Relaxed surfaces of LaFe5P3 (Pnma)

Miller indices refer to the conventional cell with roughly a = 12.6 Å, b = 3.7 Å, c = 10.9 Å. A slab's termination, or an adsorbate's site, needn't be the most stable one. Unless it was free, the lattice is the bulk crystal's, which may come from another functional.

A (001) slab (20 Fe, 4 La and 12 P atoms), relaxed in r2SCAN:
36
Lattice="3.7443 0 0 0 12.4311 0 0 0 26.1425" pbc="T T F"
P 0.936 4.638 7.768
Fe 2.808 6.242 8.199
Fe 0.936 2.406 8.39
Fe 2.808 3.832 9.126
P 2.808 1.326 9.209
P 0.936 7.645 9.206
La 2.808 9.987 9.192
Fe 0.936 0.167 9.795
Fe 0.936 5.42 9.987
Fe 2.808 7.044 10.661
P 0.936 10.903 11.297
Fe 2.808 0.004 11.446
La 0.936 2.608 11.389
P 2.808 4.84 11.361
Fe 0.936 8.553 11.496
Fe 2.808 10.179 12.536
Fe 0.936 5.912 12.719
P 2.808 7.734 12.804
P 2.808 1.518 13.34
Fe 0.936 12.128 13.424
Fe 2.808 3.963 13.608
Fe 0.936 2.337 14.647
Fe 2.808 6.22 14.698
P 0.936 4.687 14.847
La 0.936 8.824 14.755
P 2.808 11.056 14.783
Fe 2.808 0.829 15.483
Fe 0.936 11.635 16.157
Fe 0.936 6.382 16.349
P 0.936 1.43 16.937
P 2.808 7.542 16.934
La 2.808 3.772 16.952
Fe 2.808 10.047 17.018
Fe 0.936 8.622 17.754
Fe 2.808 0.027 17.945
P 0.936 10.854 18.376

A (101) slab (40 Fe, 8 La and 24 P atoms, net moment 0.5 μB), relaxed in r2SCAN with the first 33 atoms held:
72
Lattice="3.7443 0 0 0 16.5997 0 0 0 32.1297" pbc="T T F"
Fe 2.808 16.388 12.726
P 2.808 5.887 12.776
La 0.936 11.188 12.79
Fe 0.936 7.655 13.109
P 2.808 2.066 13.567
Fe 2.808 13.655 13.643
P 0.936 15.092 14.007
La 0.936 4.211 14.285
Fe 0.936 0.888 14.42
Fe 2.808 9.203 14.407
Fe 2.808 6.76 15
P 2.808 11.639 15.006
P 0.936 8.213 15.472
Fe 0.936 13.092 15.478
Fe 2.808 2.364 16.058
Fe 0.936 10.649 16.071
La 2.808 15.641 16.194
P 2.808 4.76 16.471
Fe 0.936 6.197 16.835
P 0.936 1.186 16.911
Fe 2.808 12.197 17.369
La 2.808 8.664 17.689
P 0.936 13.965 17.702
Fe 0.936 3.464 17.752
Fe 2.808 1.478 18.411
P 0.936 10.767 18.5
Fe 2.808 5.621 18.557
Fe 0.936 16.188 18.747
Fe 2.808 14.409 19.109
P 0.936 6.963 19.169
P 2.808 3.58 19.548
Fe 0.936 12.733 19.607
Fe 2.808 10.954 19.97
P 2.808 15.115 7.706
La 2.808 8.575 7.969
Fe 2.808 12.875 8.457
P 0.936 10.732 8.652
Fe 0.936 15.003 8.86
La 2.808 1.245 9.264
P 0.936 6.714 9.306
Fe 2.808 5.004 9.434
Fe 0.936 12.626 9.914
P 0.936 3.435 10.137
Fe 2.808 10.731 10.197
Fe 2.808 14.876 10.319
Fe 0.936 8.936 10.469
Fe 2.808 7.166 10.839
P 0.936 16.305 10.883
Fe 0.936 5.459 11.336
P 2.808 12.874 11.338
Fe 2.808 3.622 11.701
Fe 0.936 14.28 11.915
Fe 0.936 1.791 12.017
P 2.808 9.094 11.996
Fe 0.936 4.931 20.227
P 2.808 16.388 20.211
Fe 0.936 9.121 20.255
Fe 2.808 7.029 20.946
La 0.936 1.889 20.995
P 2.808 13.1 21
Fe 0.936 14.939 21.267
Fe 2.808 4.363 21.867
P 2.808 9.364 21.851
Fe 0.936 8.009 22.316
P 0.936 5.769 22.421
La 0.936 11.487 22.599
Fe 2.808 16.574 22.645
Fe 2.808 14.237 22.971
Fe 0.936 3.706 23.328
P 2.808 2.368 23.401
P 0.936 15.397 23.703
Fe 0.936 1.097 23.896

A (100) slab (20 Fe, 4 La and 12 P atoms), relaxed in r2SCAN:
36
Lattice="3.7443 0 0 0 11.0008 0 0 0 26.9921" pbc="T T F"
La 0.936 10.055 7.83
Fe 0.936 6.803 8.404
Fe 0.936 2.38 8.61
P 2.808 8.057 8.72
P 0.936 4.601 8.797
P 2.808 0.997 8.901
Fe 2.808 5.846 9.623
Fe 2.808 3.139 10.133
Fe 2.808 9.982 10.324
Fe 0.936 0.959 10.461
Fe 0.936 7.861 10.774
Fe 0.936 5.098 11.103
P 2.808 6.452 11.777
P 0.936 9.971 11.841
P 0.936 2.96 11.897
Fe 2.808 8.688 12.613
Fe 2.808 4.202 12.729
La 2.808 0.958 12.978
La 0.936 6.459 14.014
Fe 0.936 9.702 14.263
Fe 0.936 3.188 14.379
P 2.808 8.461 15.095
P 0.936 0.952 15.214
P 2.808 4.471 15.15
Fe 2.808 10.599 15.889
Fe 2.808 2.361 16.218
Fe 2.808 6.459 16.531
Fe 0.936 4.482 16.668
Fe 0.936 8.639 16.859
Fe 0.936 0.346 17.369
P 0.936 6.498 18.091
P 2.808 10.101 18.195
P 0.936 2.556 18.271
Fe 2.808 7.881 18.382
Fe 2.808 1.303 18.588
La 2.808 4.554 19.161

A (102) slab (60 Fe, 12 La and 36 P atoms, net moment 1.1 μB), relaxed in r2SCAN with the first 48 atoms held:
108
Lattice="3.7443 0 0 0 27.1872 0 0 0 31.2615" pbc="T T F"
Fe 0.936 13.08 12.18
Fe 0.936 17.59 12.504
P 2.808 22.852 12.452
P 2.808 26.141 12.661
Fe 2.808 5.027 12.85
La 2.808 8.191 12.945
P 2.808 2.782 13.176
Fe 0.936 24.436 13.305
La 0.936 20.797 13.382
La 2.808 15.292 13.634
Fe 2.808 11.654 13.711
P 0.936 6.121 13.84
La 0.936 0.712 14.071
Fe 0.936 3.876 14.166
P 0.936 9.949 14.355
Fe 2.808 18.5 14.512
P 0.936 13.238 14.564
Fe 2.808 23.01 14.836
P 0.936 17.119 14.968
Fe 2.808 25.517 15.011
Fe 2.808 2.805 15.632
Fe 2.808 5.686 15.586
Fe 0.936 7.779 15.56
P 2.808 20.658 15.631
P 0.936 24.251 15.726
Fe 2.808 9.682 15.813
Fe 0.936 11.487 16.006
Fe 2.808 13.235 16.039
Fe 0.936 15.04 16.233
P 2.808 0.47 16.32
P 0.936 4.064 16.414
Fe 0.936 21.917 16.414
Fe 2.808 16.943 16.485
Fe 0.936 19.035 16.46
Fe 0.936 26.391 17.035
P 2.808 7.603 17.078
Fe 0.936 1.712 17.21
Fe 0.936 6.222 17.534
P 2.808 11.484 17.482
P 2.808 14.773 17.691
Fe 2.808 20.846 17.88
La 2.808 24.01 17.975
P 2.808 18.601 18.206
Fe 0.936 13.068 18.335
La 0.936 9.429 18.411
Fe 2.808 0.286 18.741
La 2.808 3.924 18.664
P 0.936 21.94 18.87
La 2.808 19.638 7.923
Fe 2.808 16.346 8.048
P 2.808 14.087 8.196
P 0.936 17.538 8.621
La 2.808 26.66 8.621
La 0.936 11.956 8.986
Fe 2.808 22.983 9.074
Fe 0.936 15.204 9.185
P 0.936 21.389 9.238
P 0.936 24.585 9.403
P 0.936 1.322 9.865
Fe 2.808 2.75 9.859
Fe 2.808 7.163 10.181
P 2.808 4.91 10.482
P 0.936 8.462 10.456
Fe 2.808 9.785 10.54
Fe 0.936 19.178 10.484
Fe 2.808 14.175 10.61
Fe 2.808 17.018 10.568
Fe 2.808 21.022 10.774
Fe 0.936 22.879 11.012
Fe 2.808 24.63 11.005
Fe 0.936 26.403 11.163
P 2.808 11.929 11.288
Fe 0.936 6.09 11.397
P 0.936 15.458 11.404
Fe 2.808 1.057 11.481
Fe 0.936 3.263 11.46
Fe 0.936 10.577 12.016
P 2.808 18.967 12.016
La 0.936 16.546 19.062
Fe 0.936 19.684 19.262
P 0.936 25.79 19.375
Fe 2.808 7.093 19.548
P 0.936 1.865 19.564
Fe 2.808 11.638 19.842
P 0.936 5.761 20.009
Fe 2.808 14.169 20.077
Fe 2.808 18.653 20.648
Fe 2.808 21.475 20.587
Fe 0.936 23.68 20.554
P 0.936 12.838 20.842
P 2.808 9.305 20.856
Fe 2.808 25.519 20.871
Fe 0.936 0.113 21.039
Fe 0.936 7.866 21.006
Fe 2.808 1.881 21.056
Fe 0.936 3.689 21.238
Fe 0.936 10.607 21.191
Fe 2.808 5.375 21.459
P 2.808 16.297 21.5
Fe 0.936 14.972 21.573
P 0.936 19.832 21.606
Fe 0.936 17.592 21.844
Fe 0.936 21.998 22.19
P 2.808 23.416 22.17
P 2.808 0.138 22.614
P 2.808 3.468 22.81
Fe 0.936 1.816 23.015
La 0.936 25.235 23.412
